Relaxed structures: P42/mnm RuO2(110) on Pmmn CuTe(001)

5 cells of RuO2(110) on 8 of CuTe(001), with [1-10] along [100]; the film is strained by +2.5% and +1.1% in the plane and −0.8% along its normal. The learned potential PET-MAD placed the film on the substrate, for up to three pairs of terminations. DFT then relaxed up to 6 Å on each side of the interface, with the rest of the substrate held and the rest of the film rigid, and the same atoms of each slab alone.

The interface (32 Cu, 80 O, 40 Ru and 32 Te atoms), relaxed in r2SCAN+rVV10:
184
Lattice="6.3897 0 0 0 15.9377 0 0 0 38.4" pbc="T T F"
Te 1.595 3.972 6.923
Te 4.79 3.972 6.923
Te 1.595 7.956 6.923
Te 4.79 7.956 6.923
Te 1.595 11.94 6.923
Te 4.79 11.94 6.923
Te 1.595 15.925 6.923
Te 4.79 15.925 6.923
Cu 1.599 1.978 8.587
Cu 4.794 1.978 8.587
Cu 1.599 5.963 8.587
Cu 4.794 5.963 8.587
Cu 1.599 9.947 8.587
Cu 4.794 9.947 8.587
Cu 1.599 13.932 8.587
Cu 4.794 13.932 8.587
Cu 0.006 3.976 9.105
Cu 3.2 3.976 9.105
Cu 0.006 7.96 9.105
Cu 3.2 7.96 9.105
Cu 0.006 11.945 9.105
Cu 3.2 11.945 9.105
Cu 0.006 15.929 9.105
Cu 3.2 15.929 9.105
Te 3.192 1.985 10.758
Te 6.387 1.985 10.758
Te 3.192 5.969 10.758
Te 6.387 5.969 10.758
Te 3.192 9.953 10.758
Te 6.387 9.953 10.758
Te 3.192 13.938 10.758
Te 6.387 13.938 10.758
Te 1.655 7.937 13.807
Te 4.851 7.944 13.835
Te 1.658 11.977 13.822
Te 4.852 11.964 13.846
Te 1.673 0.009 13.891
Te 4.837 0 13.915
Te 1.671 3.943 13.877
Te 4.841 3.958 13.904
Cu 1.598 9.952 15.443
Cu 4.975 1.98 15.523
Cu 1.628 5.965 15.496
Cu 4.935 5.965 15.492
Cu 4.936 9.951 15.454
Cu 1.641 13.936 15.525
Cu 4.94 13.939 15.506
Cu 1.65 1.981 15.571
Cu 3.215 7.975 15.918
Cu 3.22 11.92 15.937
Cu 3.215 3.994 16.045
Cu 0.111 7.957 16.015
Cu 0.111 11.946 16.032
Cu 0.143 3.977 16.1
Cu 0.153 15.924 16.116
Cu 3.215 15.913 16.074
Te 3.332 6.029 17.61
Te 3.309 9.94 17.562
Te 3.349 13.871 17.633
Te 3.383 1.993 17.675
Te 0.026 5.977 17.722
Te 0.043 9.948 17.681
Te 0.021 13.928 17.741
Te 0.005 1.983 17.772
O 2.112 1.889 19.814
O 2.127 5.085 19.817
O 2.139 8.271 19.849
O 2.138 11.436 19.841
O 2.121 14.629 19.815
Ru 2.205 0.282 20.928
O 4.181 0.287 20.899
Ru 2.206 3.496 20.934
O 4.181 3.489 20.905
Ru 2.204 6.676 20.949
O 4.181 6.673 20.932
O 4.181 9.855 20.94
Ru 2.206 13.031 20.947
O 4.181 13.036 20.927
O 0.231 0.287 20.966
Ru 5.411 1.888 21.017
O 0.232 3.49 20.973
Ru 5.41 5.08 21.049
O 0.23 6.678 21.007
O 0.226 9.854 21.016
Ru 2.199 9.855 20.952
O 0.232 13.031 21.002
Ru 5.411 14.632 21.039
Ru 5.404 8.264 21.075
Ru 5.406 11.446 21.071
O 2.212 1.887 22.177
O 2.207 5.08 22.186
O 2.21 8.268 22.194
O 2.209 11.441 22.193
O 2.208 14.634 22.183
O 5.365 1.886 22.896
O 5.365 5.07 22.915
O 5.365 8.26 22.931
O 5.365 11.452 22.929
O 5.365 14.642 22.909
O 0.946 0.295 24.088
O 3.412 0.295 24.104
Ru 5.371 0.295 24.099
Ru 2.179 1.886 24.091
O 0.946 3.477 24.089
O 3.411 3.478 24.104
Ru 5.371 3.477 24.101
Ru 2.178 5.071 24.097
O 0.948 6.665 24.094
O 3.41 6.666 24.109
Ru 5.372 6.665 24.111
Ru 2.179 8.26 24.101
O 0.949 9.856 24.097
O 3.41 9.856 24.112
Ru 5.372 9.856 24.115
Ru 2.179 11.452 24.101
O 0.947 13.047 24.093
O 3.41 13.046 24.107
Ru 5.371 13.047 24.108
Ru 2.178 14.64 24.096
O 5.376 1.887 25.31
O 5.376 5.074 25.31
O 5.376 8.262 25.31
O 5.376 11.449 25.31
O 5.376 14.637 25.31
O 2.178 1.888 26.029
O 2.178 5.075 26.029
O 2.178 8.263 26.029
O 2.178 11.451 26.029
O 2.178 14.638 26.029
O 0.208 0.293 27.24
Ru 2.177 0.293 27.228
O 4.145 0.293 27.235
O 0.208 3.481 27.24
Ru 2.177 3.481 27.228
O 4.145 3.481 27.235
O 0.208 6.668 27.24
Ru 2.177 6.668 27.228
O 4.145 6.668 27.235
O 0.208 9.856 27.24
Ru 2.177 9.856 27.228
O 4.145 9.856 27.235
O 0.208 13.043 27.24
Ru 2.177 13.043 27.228
O 4.145 13.043 27.235
Ru 5.371 1.887 27.25
Ru 5.371 5.074 27.25
Ru 5.371 8.262 27.25
Ru 5.371 11.449 27.25
Ru 5.371 14.637 27.25
O 2.177 1.886 28.421
O 2.177 5.073 28.421
O 2.177 8.261 28.421
O 2.177 11.448 28.421
O 2.177 14.636 28.421
O 5.369 1.883 29.181
O 5.369 5.071 29.181
O 5.369 8.258 29.181
O 5.369 11.446 29.181
O 5.369 14.633 29.181
Ru 2.172 1.881 30.286
Ru 2.172 5.069 30.286
Ru 2.172 8.256 30.286
Ru 2.172 11.444 30.286
Ru 2.172 14.631 30.286
O 0.969 0.288 30.425
O 3.376 0.289 30.429
O 0.969 3.475 30.425
O 3.376 3.477 30.429
O 0.969 6.663 30.425
O 3.376 6.665 30.429
O 0.969 9.85 30.425
O 3.376 9.852 30.429
O 0.969 13.038 30.425
O 3.376 13.04 30.429
Ru 5.367 0.289 30.455
Ru 5.367 3.477 30.455
Ru 5.367 6.664 30.455
Ru 5.367 9.852 30.455
Ru 5.367 13.04 30.455
O 5.366 1.883 31.513
O 5.366 5.071 31.513
O 5.366 8.258 31.513
O 5.366 11.446 31.513
O 5.366 14.633 31.513

The strained slab of P42/mnm RuO2(110) alone (80 O and 40 Ru atoms), relaxed in r2SCAN+rVV10:
120
Lattice="6.3897 0 0 0 15.9377 0 0 0 25.6" pbc="T T F"
O 2.217 1.889 6.969
O 2.217 5.076 6.969
O 2.217 8.264 6.969
O 2.217 11.451 6.969
O 2.217 14.639 6.969
Ru 2.219 0.295 8.016
Ru 2.219 3.482 8.016
Ru 2.219 6.67 8.016
Ru 2.219 9.857 8.016
Ru 2.219 13.045 8.016
O 0.231 0.294 8.076
O 4.206 0.293 8.076
O 0.231 3.481 8.077
O 4.206 3.481 8.076
O 0.231 6.669 8.077
O 4.206 6.668 8.076
O 0.231 9.856 8.077
O 4.206 9.856 8.076
O 0.231 13.044 8.076
O 4.206 13.043 8.076
Ru 5.413 1.887 8.206
Ru 5.413 5.075 8.206
Ru 5.413 8.262 8.206
Ru 5.413 11.45 8.206
Ru 5.413 14.637 8.206
O 2.219 1.889 9.304
O 2.219 5.076 9.304
O 2.219 8.264 9.304
O 2.219 11.451 9.304
O 2.219 14.639 9.304
O 5.415 1.888 10.06
O 5.414 5.076 10.06
O 5.414 8.263 10.06
O 5.414 11.451 10.06
O 5.414 14.638 10.06
O 0.989 0.296 11.226
O 3.45 0.296 11.227
Ru 5.415 0.295 11.248
Ru 2.22 1.89 11.22
O 0.989 3.483 11.226
O 3.45 3.483 11.227
Ru 5.415 3.482 11.247
Ru 2.22 5.077 11.22
O 0.989 6.671 11.225
O 3.45 6.671 11.227
Ru 5.415 6.67 11.248
Ru 2.22 8.265 11.22
O 0.989 9.858 11.226
O 3.45 9.858 11.227
Ru 5.415 9.857 11.248
Ru 2.22 11.452 11.22
O 0.989 13.046 11.225
O 3.45 13.046 11.227
Ru 5.415 13.045 11.247
Ru 2.22 14.64 11.22
O 5.417 1.889 12.441
O 5.417 5.076 12.441
O 5.417 8.264 12.441
O 5.417 11.451 12.441
O 5.417 14.639 12.441
O 2.218 1.89 13.16
O 2.218 5.078 13.16
O 2.218 8.265 13.16
O 2.218 11.453 13.16
O 2.218 14.64 13.16
O 0.249 0.295 14.371
Ru 2.217 0.295 14.36
O 4.185 0.296 14.366
Ru 5.412 1.889 14.382
O 0.249 3.483 14.371
Ru 2.217 3.483 14.36
O 4.185 3.483 14.366
Ru 5.412 5.076 14.382
O 0.249 6.671 14.371
Ru 2.217 6.67 14.36
O 4.185 6.671 14.366
Ru 5.412 8.264 14.382
O 0.249 9.858 14.371
Ru 2.217 9.858 14.36
O 4.185 9.858 14.366
Ru 5.412 11.451 14.382
O 0.249 13.046 14.371
Ru 2.217 13.045 14.36
O 4.185 13.046 14.366
Ru 5.412 14.639 14.382
O 2.218 1.888 15.552
O 2.218 5.076 15.552
O 2.218 8.263 15.552
O 2.218 11.451 15.552
O 2.218 14.638 15.552
O 5.409 1.885 16.312
O 5.409 5.073 16.312
O 5.409 8.26 16.312
O 5.409 11.448 16.312
O 5.409 14.636 16.312
Ru 2.213 1.883 17.417
Ru 2.213 5.071 17.417
Ru 2.213 8.259 17.417
Ru 2.213 11.446 17.417
Ru 2.213 14.634 17.417
O 1.01 0.29 17.556
O 3.417 0.292 17.56
Ru 5.408 0.291 17.587
O 1.01 3.478 17.556
O 3.417 3.479 17.56
Ru 5.408 3.479 17.587
O 1.01 6.665 17.556
O 3.417 6.667 17.56
Ru 5.408 6.667 17.587
O 1.01 9.853 17.556
O 3.417 9.854 17.56
Ru 5.408 9.854 17.587
O 1.01 13.04 17.556
O 3.417 13.042 17.56
Ru 5.408 13.042 17.587
O 5.407 1.885 18.644
O 5.407 5.073 18.644
O 5.407 8.26 18.644
O 5.407 11.448 18.644
O 5.407 14.635 18.644
